Relaxed structures from a DFT study of RhCl(CO)2 adsorbed on Rh(111) precovered with 4.0 NH per nm²

They can include metastable forms and reference structures, such as a clean host or a free molecule. Learned potentials proposed many of the starting structures, and made any amorphous part.

A slab (C2ClH4N4O2Rh65), relaxed in rev-vdW-DF2 with the first 32 atoms held:
78
Lattice="10.7803 0 0 -5.3901 9.336 0 0 0 25" pbc="T T F"
Rh 0 1.556 6
Rh 2.695 1.556 6
Rh 5.39 1.556 6
Rh 8.085 1.556 6
Rh -1.347 3.89 6
Rh 1.347 3.89 6
Rh 4.043 3.89 6
Rh 6.738 3.89 6
Rh -2.695 6.224 6
Rh 0 6.224 6
Rh 2.695 6.224 6
Rh 5.39 6.224 6
Rh -4.043 8.558 6
Rh -1.348 8.558 6
Rh 1.348 8.558 6
Rh 4.043 8.558 6
Rh 1.347 0.778 8.2
Rh 4.043 0.778 8.2
Rh 6.738 0.778 8.2
Rh 9.433 0.778 8.2
Rh 0 3.112 8.2
Rh 2.695 3.112 8.2
Rh 5.39 3.112 8.2
Rh 8.085 3.112 8.2
Rh -1.347 5.446 8.2
Rh 1.347 5.446 8.2
Rh 4.043 5.446 8.2
Rh 6.738 5.446 8.2
Rh -2.695 7.78 8.2
Rh 0 7.78 8.2
Rh 2.695 7.78 8.2
Rh 5.39 7.78 8.2
Rh 1.343 2.337 10.34
Rh 1.342 7.001 10.34
Rh 6.729 7.003 10.335
Rh 2.695 0.012 10.402
Rh 5.38 0 10.371
Rh 8.082 0.005 10.382
Rh 4.04 2.339 10.35
Rh 6.733 2.334 10.396
Rh 9.423 2.338 10.384
Rh -0.002 4.664 10.373
Rh 2.69 4.657 10.386
Rh 5.412 4.654 10.405
Rh 8.081 4.667 10.358
Rh -1.354 7.011 10.383
Rh 4.037 7.002 10.378
Rh 5.389 9.334 10.366
Rh -1.363 3.938 12.507
Rh -1.357 8.556 12.509
Rh 4.036 8.576 12.511
Rh -0.035 1.515 12.599
Rh 5.386 1.525 12.6
Rh 1.308 3.878 12.583
Rh 4.043 3.931 12.609
Rh -2.693 6.226 12.626
Rh -0.045 6.191 12.626
Rh 2.704 6.201 12.63
Rh 5.332 6.207 12.624
Rh -4.058 8.547 12.594
Rh 1.326 8.556 12.601
Rh 8.066 1.486 12.702
Rh 6.743 3.884 12.728
Rh 2.669 1.525 12.776
N 1.204 2.372 13.833
N 4.127 2.382 13.826
N 1.324 6.988 13.8
N 6.704 7 13.804
C 8.023 1.332 14.657
C 6.641 3.933 14.696
Rh 8.501 3.271 14.755
H 1.31 7.004 14.829
H 6.702 6.996 14.834
H 1.075 2.496 14.853
H 4.186 2.458 14.851
O 7.816 0.592 15.554
O 5.899 4.189 15.583
Cl -0.611 3.804 16.212

A slab (C2ClH4N4O2Rh65), relaxed in rev-vdW-DF2 with the first 32 atoms held:
78
Lattice="10.7803 0 0 -5.3901 9.336 0 0 0 25" pbc="T T F"
Rh 0 1.556 6
Rh 2.695 1.556 6
Rh 5.39 1.556 6
Rh 8.085 1.556 6
Rh -1.347 3.89 6
Rh 1.347 3.89 6
Rh 4.043 3.89 6
Rh 6.738 3.89 6
Rh -2.695 6.224 6
Rh 0 6.224 6
Rh 2.695 6.224 6
Rh 5.39 6.224 6
Rh -4.043 8.558 6
Rh -1.348 8.558 6
Rh 1.348 8.558 6
Rh 4.043 8.558 6
Rh 1.347 0.778 8.2
Rh 4.043 0.778 8.2
Rh 6.738 0.778 8.2
Rh 9.433 0.778 8.2
Rh 0 3.112 8.2
Rh 2.695 3.112 8.2
Rh 5.39 3.112 8.2
Rh 8.085 3.112 8.2
Rh -1.347 5.446 8.2
Rh 1.347 5.446 8.2
Rh 4.043 5.446 8.2
Rh 6.738 5.446 8.2
Rh -2.695 7.78 8.2
Rh 0 7.78 8.2
Rh 2.695 7.78 8.2
Rh 5.39 7.78 8.2
Rh 8.079 0.003 10.343
Rh 5.374 4.669 10.345
Rh 8.082 4.67 10.348
Rh -2.701 9.327 10.333
Rh 5.389 0.016 10.395
Rh 10.776 0.003 10.378
Rh 1.343 2.33 10.37
Rh 4.035 2.332 10.397
Rh 6.717 2.324 10.393
Rh 9.435 2.327 10.363
Rh 0.013 4.662 10.397
Rh 2.688 4.675 10.368
Rh -4.037 6.997 10.38
Rh -1.349 7.004 10.356
Rh 1.353 7.002 10.37
Rh 4.034 7.001 10.38
Rh -0.033 1.602 12.504
Rh 2.629 6.22 12.51
Rh 2.668 1.578 12.612
Rh 5.382 1.561 12.623
Rh 8.086 1.612 12.604
Rh -1.376 3.885 12.608
Rh 4.025 3.935 12.619
Rh 6.741 3.886 12.568
Rh -2.687 6.229 12.598
Rh 0.002 6.25 12.636
Rh 5.39 6.311 12.604
Rh -4.097 8.542 12.615
Rh 1.298 8.529 12.605
Rh -1.359 8.579 12.582
Rh 4.047 8.558 12.642
Rh 1.34 3.872 12.778
N 8.04 0.026 13.785
N 5.437 4.733 13.751
N -1.362 5.455 13.821
N -2.729 9.317 13.786
C 1.035 3.555 14.719
H 8.004 0.048 14.812
Rh 2.936 2.979 14.834
H 5.447 4.668 14.778
H -1.334 5.39 14.847
H -2.663 9.314 14.814
Cl 5.044 1.706 15.018
O 0.174 3.634 15.529
C 3.244 4.219 16.199
O 3.43 5.08 16.947

A slab (C2ClH4N4O2Rh65), relaxed in rev-vdW-DF2 with the first 32 atoms held:
78
Lattice="10.7803 0 0 -5.3901 9.336 0 0 0 25" pbc="T T F"
Rh 0 1.556 6
Rh 2.695 1.556 6
Rh 5.39 1.556 6
Rh 8.085 1.556 6
Rh -1.347 3.89 6
Rh 1.347 3.89 6
Rh 4.043 3.89 6
Rh 6.738 3.89 6
Rh -2.695 6.224 6
Rh 0 6.224 6
Rh 2.695 6.224 6
Rh 5.39 6.224 6
Rh -4.043 8.558 6
Rh -1.348 8.558 6
Rh 1.348 8.558 6
Rh 4.043 8.558 6
Rh 1.347 0.778 8.2
Rh 4.043 0.778 8.2
Rh 6.738 0.778 8.2
Rh 9.433 0.778 8.2
Rh 0 3.112 8.2
Rh 2.695 3.112 8.2
Rh 5.39 3.112 8.2
Rh 8.085 3.112 8.2
Rh -1.347 5.446 8.2
Rh 1.347 5.446 8.2
Rh 4.043 5.446 8.2
Rh 6.738 5.446 8.2
Rh -2.695 7.78 8.2
Rh 0 7.78 8.2
Rh 2.695 7.78 8.2
Rh 5.39 7.78 8.2
Rh -0.002 0.003 10.331
Rh 2.681 0.012 10.39
Rh 8.084 -0.001 10.397
Rh 1.373 2.32 10.425
Rh 4.042 2.344 10.36
Rh 6.729 2.332 10.368
Rh 9.436 2.324 10.355
Rh -0.005 4.66 10.376
Rh 2.691 4.673 10.371
Rh 5.382 4.67 10.352
Rh 8.079 4.664 10.366
Rh -1.357 7.013 10.372
Rh 1.345 7.015 10.375
Rh 4.039 6.999 10.396
Rh 6.722 7 10.372
Rh -0.016 9.332 10.37
Rh 5.359 1.538 12.465
Rh -2.693 6.245 12.509
Rh 0.013 1.577 12.604
Rh 8.054 1.578 12.581
Rh -1.384 3.873 12.622
Rh 1.31 3.898 12.622
Rh 4.041 3.89 12.612
Rh -0.044 6.194 12.605
Rh 5.369 6.218 12.596
Rh 2.641 6.264 12.62
Rh -4.067 8.53 12.588
Rh -1.374 8.475 12.636
Rh 3.994 8.543 12.606
Rh 1.35 8.629 12.632
Rh 2.691 1.626 12.752
Rh 6.716 3.903 12.758
N 10.751 0.003 13.783
N 1.308 5.462 13.842
N 8.117 3.067 13.877
N 5.29 4.729 13.873
C -1.725 8.287 14.549
Rh 4.395 0.806 14.708
C 2.625 1.71 14.73
H -0.001 0.016 14.812
H 8.174 3.002 14.902
H 5.223 4.773 14.898
H 1.278 5.488 14.869
Cl 1.22 9.174 15.051
O -2.105 7.611 15.443
O 1.927 2.05 15.625

A slab (C2ClH4N4O2Rh65), relaxed in rev-vdW-DF2 with the first 32 atoms held:
78
Lattice="10.7803 0 0 -5.3901 9.336 0 0 0 25" pbc="T T F"
Rh 0 1.556 6
Rh 2.695 1.556 6
Rh 5.39 1.556 6
Rh 8.085 1.556 6
Rh -1.347 3.89 6
Rh 1.347 3.89 6
Rh 4.043 3.89 6
Rh 6.738 3.89 6
Rh -2.695 6.224 6
Rh 0 6.224 6
Rh 2.695 6.224 6
Rh 5.39 6.224 6
Rh -4.043 8.558 6
Rh -1.348 8.558 6
Rh 1.348 8.558 6
Rh 4.043 8.558 6
Rh 1.347 0.778 8.2
Rh 4.043 0.778 8.2
Rh 6.738 0.778 8.2
Rh 9.433 0.778 8.2
Rh 0 3.112 8.2
Rh 2.695 3.112 8.2
Rh 5.39 3.112 8.2
Rh 8.085 3.112 8.2
Rh -1.347 5.446 8.2
Rh 1.347 5.446 8.2
Rh 4.043 5.446 8.2
Rh 6.738 5.446 8.2
Rh -2.695 7.78 8.2
Rh 0 7.78 8.2
Rh 2.695 7.78 8.2
Rh 5.39 7.78 8.2
Rh 0.004 0.003 10.337
Rh 5.378 4.673 10.328
Rh 2.681 0.01 10.398
Rh 1.369 2.319 10.425
Rh 4.039 2.341 10.358
Rh 6.73 2.334 10.355
Rh 9.428 2.329 10.386
Rh -0.002 4.663 10.358
Rh 2.691 4.676 10.36
Rh 8.077 4.669 10.354
Rh -1.355 7.015 10.39
Rh 1.337 7.017 10.407
Rh 4.05 6.997 10.394
Rh 6.729 7 10.39
Rh -0.018 9.327 10.366
Rh 2.698 9.334 10.383
Rh 5.4 1.558 12.441
Rh 8.052 1.606 12.526
Rh -0.017 1.622 12.608
Rh -1.401 3.857 12.633
Rh 1.363 3.894 12.621
Rh 4.043 3.89 12.621
Rh 6.719 3.869 12.608
Rh -2.699 6.227 12.567
Rh 5.386 6.216 12.593
Rh 2.674 6.265 12.598
Rh -4.056 8.542 12.598
Rh 4.006 8.54 12.599
Rh 1.346 8.605 12.616
Rh 2.688 1.625 12.748
Rh -1.375 8.529 12.684
Rh -0.008 6.216 12.754
N 10.748 0.033 13.769
N 5.395 4.67 13.82
N -1.468 5.393 13.85
N 1.443 5.421 13.869
C -1.61 8.428 14.622
Rh 4.463 0.957 14.7
C 2.648 1.769 14.724
H -0.024 0.045 14.798
H 5.401 4.673 14.848
Cl 6.78 0.16 14.935
H -1.517 5.438 14.876
H 1.456 5.393 14.896
O 1.95 2.102 15.621
O -1.932 7.782 15.562
